Relaxed structures: Pnma BaCeO3(010) on Fm-3m PbTe(100)

1 cell of BaCeO3(010) on 2 of PbTe(100), with [001] along [001]; the film is strained by +4.8% and +4.4% in the plane and −3.0% along its normal. The learned potential PET-MAD placed the film on the substrate, for up to three pairs of terminations. DFT then relaxed up to 6 Å on each side of the interface, with the rest of the substrate held and the rest of the film rigid, and the same atoms of each slab alone.

The interface (10 Ba, 10 Ce, 30 O, 14 Pb and 14 Te atoms), relaxed in r2SCAN+rVV10:
78
Lattice="4.6017 4.6017 0 -4.6017 4.6017 0 0 0 56" pbc="T T F"
Te 2.296 2.303 7.154
Te 2.296 6.905 7.154
Pb -0.006 0.011 7.304
Pb -0.006 4.613 7.304
Pb -2.298 2.302 10.276
Pb -2.298 6.903 10.276
Te 0 4.597 10.375
Te 0 9.199 10.375
Pb 0 0 13.669
Te -2.301 2.301 13.669
Te 2.301 2.301 13.669
Pb 0 4.602 13.669
Te 0 0 16.923
Pb -2.301 2.301 16.923
Pb 2.301 2.301 16.923
Te 0 4.602 16.923
Pb 0 0 20.177
Te -2.301 2.301 20.177
Te 2.301 2.301 20.177
Pb 0 4.602 20.177
Pb -2.327 6.86 23.377
Pb 2.321 6.855 23.385
Te 0.001 9.176 23.403
Te -0.004 4.586 23.5
Te 2.332 2.336 26.585
Pb -0.03 4.621 26.575
Te 2.292 6.894 26.59
Pb 0.056 0.56 27.705
O 0.021 2.043 29.499
Ce -2.324 2.415 29.808
Ce -2.221 6.973 29.814
O -2.25 4.658 29.861
O 2.281 4.643 30.089
O 0.033 6.997 30.219
Ba -0.041 0.196 31.803
Ba 0.081 4.657 31.841
O 1.864 2.215 31.863
O -1.75 2.537 31.851
O 2.134 4.701 33.728
O 0.039 7.184 33.656
Ce -2.255 2.363 34.009
Ce 2.379 2.388 34.009
O 0.043 2.157 34.345
O -2.017 4.691 34.331
O 2.646 2.875 36.119
Ba -4.434 4.627 36.12
Ba 0.107 4.564 36.12
O 1.848 6.719 36.121
O 0.042 2.163 37.895
O -2.017 4.692 37.904
Ce -2.27 2.4 38.246
Ce 2.333 2.402 38.246
O 2.088 4.711 38.585
O 0.023 7.248 38.597
Ba -0.103 0.174 40.374
O -1.788 2.687 40.373
Ba -0.049 4.835 40.371
O -2.578 6.531 40.374
O 0.025 7.252 42.15
O 2.087 4.712 42.154
Ce -2.271 2.399 42.498
Ce 2.333 2.402 42.498
O 0.043 2.157 42.85
O -2.017 4.691 42.836
O 2.611 2.918 44.639
Ba 0.137 4.548 44.577
Ba -4.416 4.601 44.581
O 1.815 6.726 44.64
O 0.091 1.909 46.492
O -1.781 4.637 46.488
Ce -2.323 2.386 46.804
Ce 2.344 2.454 46.805
O 1.896 4.695 47.166
O 0.033 7.431 47.172
Ba -0.03 0.453 48.681
Ba -0.323 4.762 48.677
O -1.659 2.589 48.793
O -2.462 6.388 48.793

The strained slab of Pnma BaCeO3(010) alone (10 Ba, 10 Ce and 30 O atoms), relaxed in r2SCAN+rVV10:
50
Lattice="4.6017 4.6017 0 -4.6017 4.6017 0 0 0 33.6" pbc="T T F"
O 0.075 2.383 7.273
Ce 2.239 2.395 7.331
Ce -2.291 2.464 7.333
O -2.279 4.633 7.289
O 2.315 4.597 7.633
O 0.112 6.993 7.636
Ba -0.043 0.119 9.288
Ba -0.013 4.747 9.291
O -1.887 2.592 9.373
O -2.505 6.612 9.374
O 2.104 4.677 11.221
O 0.03 7.205 11.206
Ce -2.272 2.346 11.542
Ce 2.362 2.376 11.542
O 0.036 2.134 11.875
O -2.024 4.669 11.861
O 2.639 2.853 13.649
Ba 0.1 4.541 13.65
Ba -4.441 4.605 13.651
O 1.841 6.697 13.651
O 0.035 2.141 15.425
O -2.024 4.67 15.434
Ce -2.277 2.378 15.776
Ce 2.326 2.38 15.776
O 2.081 4.689 16.115
O 0.016 7.226 16.128
Ba -0.11 0.152 17.904
O -1.796 2.665 17.903
Ba -0.056 4.812 17.901
O -2.585 6.509 17.904
O 2.08 4.69 19.684
O 0.018 7.23 19.68
Ce -2.278 2.377 20.029
Ce 2.326 2.379 20.028
O 0.036 2.134 20.38
O -2.024 4.669 20.366
Ba 0.13 4.526 22.107
Ba -4.423 4.578 22.111
O 2.604 2.895 22.169
O 1.808 6.703 22.17
O 0.084 1.887 24.022
O -1.788 4.615 24.018
Ce -2.33 2.364 24.334
Ce 2.337 2.431 24.335
O 1.889 4.673 24.696
O 0.026 7.408 24.702
Ba -0.037 0.43 26.211
Ba -0.33 4.739 26.207
O -1.666 2.567 26.323
O -2.469 6.366 26.323

The interface (10 Ba, 10 Ce, 30 O, 14 Pb and 14 Te atoms), relaxed in r2SCAN+rVV10:
78
Lattice="4.6017 4.6017 0 -4.6017 4.6017 0 0 0 56" pbc="T T F"
Te 2.296 2.303 7.238
Te 2.296 6.905 7.238
Pb -0.006 0.011 7.388
Pb -0.006 4.613 7.388
Pb -2.298 2.302 10.36
Pb -2.298 6.903 10.36
Te 0 4.597 10.46
Te 0 9.199 10.46
Pb 0 0 13.753
Te -2.301 2.301 13.753
Te 2.301 2.301 13.753
Pb 0 4.602 13.753
Te 0 0 17.007
Pb -2.301 2.301 17.007
Pb 2.301 2.301 17.007
Te 0 4.602 17.007
Pb 0 0 20.261
Te -2.301 2.301 20.261
Te 2.301 2.301 20.261
Pb 0 4.602 20.261
Pb -2.291 6.9 23.453
Pb 2.304 6.889 23.454
Te -4.588 4.597 23.559
Te -0.002 4.592 23.561
Te 2.328 2.341 26.654
Te 2.293 6.845 26.654
Pb -0.148 4.549 27.066
Pb -4.434 4.639 27.07
O -0.487 4.493 29.569
O -4.093 4.695 29.566
Ba -2.291 2.514 29.949
Ba -2.306 6.684 29.948
O 2.304 4.641 31.308
O -0.038 6.904 31.498
Ce 0.057 4.602 31.659
Ce 4.576 4.576 31.663
O 0.022 2.29 31.865
O -2.289 4.575 32.04
O 4.099 4.355 33.825
O 0.353 5.017 33.826
Ba -2.167 2.222 33.88
Ba -2.191 6.758 33.888
O 0.267 2.286 35.598
O -2.275 4.359 35.589
Ce -4.588 4.596 35.939
Ce 0.015 4.598 35.939
O 2.307 4.842 36.291
O -0.23 6.907 36.279
Ba 2.235 2.429 38.064
O -0.294 4.125 38.067
O -4.106 4.883 38.066
Ba 2.181 6.972 38.068
O 2.309 4.846 39.843
O -0.231 6.908 39.848
Ce -4.588 4.595 40.192
Ce 0.015 4.597 40.192
O 0.267 2.285 40.529
O -2.275 4.353 40.543
Ba -2.15 2.221 42.319
O 4.132 4.313 42.32
O 0.329 5.071 42.318
Ba -2.211 6.759 42.318
O 0.267 2.286 44.103
O -2.275 4.359 44.094
Ce -4.588 4.596 44.444
Ce 0.015 4.598 44.444
O 2.299 4.853 44.764
O -0.245 6.91 44.753
O -0.211 4.19 46.594
O -4.205 4.845 46.589
Ba 2.267 2.411 46.707
Ba 2.22 6.936 46.722
O 2.436 4.622 48.327
O -0.012 6.767 48.318
Ce -0.018 0.122 48.663
O 0.009 2.234 48.701
O -2.235 4.592 48.688
Ce -0.11 4.634 48.658

The strained slab of Pnma BaCeO3(010) alone (10 Ba, 10 Ce and 30 O atoms), relaxed in r2SCAN+rVV10:
50
Lattice="4.6017 4.6017 0 -4.6017 4.6017 0 0 0 33.6" pbc="T T F"
O -0.161 3.996 7.289
O -3.983 4.775 7.29
Ba 2.005 2.351 7.456
Ba -2.338 2.611 7.456
O 2.326 4.981 8.954
O -0.367 6.89 8.957
Ce 0.044 4.624 9.283
Ce -0.01 9.173 9.283
O 0.458 2.234 9.607
O -2.221 4.156 9.607
Ba -2.104 2.171 11.487
O 4.14 4.308 11.454
O 0.315 5.071 11.454
Ba -2.157 6.719 11.489
O 0.293 2.263 13.225
O -2.249 4.337 13.216
Ce -4.561 4.573 13.566
Ce 0.041 4.575 13.566
O 2.333 4.819 13.918
O -0.204 6.884 13.906
Ba 2.261 2.406 15.691
O -0.268 4.102 15.694
O -4.08 4.86 15.693
Ba 2.207 6.949 15.695
O 2.335 4.823 17.47
O -0.205 6.885 17.475
Ce -4.562 4.572 17.819
Ce 0.042 4.575 17.819
O 0.293 2.262 18.156
O -2.249 4.33 18.17
Ba -2.124 2.199 19.946
O 4.158 4.29 19.947
O 0.355 5.048 19.945
Ba -2.185 6.737 19.946
O 0.293 2.263 21.73
O -2.249 4.337 21.721
Ce -4.561 4.573 22.071
Ce 0.041 4.575 22.071
O 2.325 4.83 22.392
O -0.219 6.888 22.38
O -0.185 4.167 24.221
O -4.178 4.822 24.216
Ba 2.293 2.388 24.334
Ba 2.247 6.913 24.35
O 0.014 6.744 25.945
O 2.462 4.599 25.954
Ce 0.008 0.099 26.29
O 0.035 2.211 26.329
O -2.209 4.569 26.315
Ce -0.084 4.611 26.285
